Relaxed structures: Pm-3m HoHg(110) on Pm-3m YbHg(110)

1 cell of HoHg(110) on 1 of YbHg(110), with [001] along [001]; the film is strained by −0.6% and −0.6% in the plane and +0.6% along its normal. The learned potential PET-MAD placed the film on the substrate, for up to three pairs of terminations. DFT then relaxed up to 6 Å on each side of the interface, with the rest of the substrate held and the rest of the film rigid, and the same atoms of each slab alone.

The interface (10 Hg, 5 Ho and 5 Yb atoms), relaxed in r2SCAN+rVV10:
20
Lattice="3.6372 0 0 0 5.1437 0 0 0 38.4" pbc="T T F"
Yb 0 0.004 7.165
Hg 1.815 2.576 7.366
Hg 1.821 0.004 9.841
Yb 3.636 2.573 9.98
Yb 0 0 12.625
Hg 1.819 2.572 12.625
Hg 1.818 0.006 15.249
Yb 3.636 2.578 15.269
Yb 3.636 0.011 17.884
Hg 1.817 2.583 17.939
Hg 1.817 0.016 20.549
Ho 3.636 2.588 20.499
Ho 3.635 0.02 23.112
Hg 1.817 2.592 23.121
Hg 1.816 0.024 25.697
Ho 3.635 2.596 25.697
Ho 0.001 0.017 28.34
Hg 1.815 2.591 28.373
Hg 1.812 0.015 31.009
Ho 3.632 2.585 31.001

The strained slab of Pm-3m HoHg(110) alone (5 Hg and 5 Ho atoms), relaxed in r2SCAN+rVV10:
10
Lattice="3.6372 0 0 0 5.1437 0 0 0 24" pbc="T T F"
Ho 3.632 2.605 6.848
Hg 1.814 0.034 6.912
Hg 1.813 2.605 9.386
Ho 3.632 0.033 9.454
Hg 1.814 0.036 11.998
Ho 3.632 2.608 11.998
Ho 3.635 0.029 14.64
Hg 1.812 2.603 14.674
Hg 1.809 0.027 17.31
Ho 3.63 2.598 17.302
